Computed properties of LiGeNO (Pmmn)

LiGeNO was modelled from LiTiNO (Pmmn; itself a constructed crystal) by replacing Ti by Sn, then replacing Sn by Ge.

How was it computed?
VASP relaxed the cell in PBEsol, with PBE PAW potentials (Li_sv, N, O, Ge_d), a 520 eV cutoff, Gaussian smearing of 0.02 eV. That geometry also served for the hybrid HSE06 (VASP). A copy was also relaxed with the machine-learned potential MACE-MPA-0 and r2SCAN (VASP).

Computing times, on virtual CPUs of a shared Intel Xeon server
Method | k-points | One run
PBEsol (VASP) | 8×6×4 | 88 s on 1 CPU
r2SCAN (VASP) | 8×6×4 | 2.3 min on 1 CPU
TASK (VASP) | 8×6×4 | 11 min on 1 CPU
PBE0-1/3 (VASP) | 4×3×2 | 1.7 min on 4 CPUs
HSE06 (VASP) | 4×3×2 | 1.9 min on 4 CPUs
RPA@r2SCAN (VASP) | n/a | 40 min on 16 CPUs
MACE-MPA-0 | n/a | under 1 s on 1 CPU
One run is the wall time to compute the 8-atom cell from scratch, at fixed geometry with those k-points, plus any analysis of its bands, orbitals and charges, which differs between methods. The RPA's time for a cell covers about twenty starts of its program, on the primitive cell and several k-meshes, which count as one run.

Where are the atoms?
The crystal is orthorhombic, Pmmn (No. 59, origin choice 1), with a = 2.880 Å, b = 4.033 Å, c = 6.006 Å. Its sites are Li 2a (0, 0, 0.109); N 2b (1/2, 0, 0.405); O 2b (0, 1/2, 0.147); Ge 2a (0, 0, 0.631). Li has 2 N at 2.29 and 4 O at 2.03 to 2.11 Å; Ge has 4 N at 1.98 to 2.03 and 2 O at 1.96 Å.

What does the calculation predict?
Property | PBEsol | HSE06 | MACE-MPA-0 | r2SCAN
Band gap (eV) | 1.93 | 3.35 | n/a | 2.55
Formation energy (eV/atom) | −1.141 | n/a | −1.072 | −1.181
Volume per atom (Å³) | 8.72 | n/a | 9.19 | 8.66
Bulk modulus (GPa) | 142 | n/a | 127 | n/a
Harmonic-mean electron mass (m_e) | n/a | n/a | n/a | 0.334
Shear modulus (GPa) | 112 | n/a | 99 | n/a

In PBEsol the gap is direct; the valence edge is mainly N p. PBE0-1/3 typically makes a semiconductor's gap 1.1 eV too wide. The hybrid PBE0-1/3 in the program VASP disagrees on the band gap, giving 4.81 eV.

What is known of its stability?
At 0 K, PBEsol finds no imaginary vibration at the zone centre. The RPA's numerical error is about 5 meV per atom in a crystal with a clear gap and 15 in one without, or at times three times that, so it doesn't resolve smaller differences. In RPA@r2SCAN (VASP), at the PBEsol geometry and so with some strain energy, this crystal's formation energy from the elements is −1.134 eV/atom.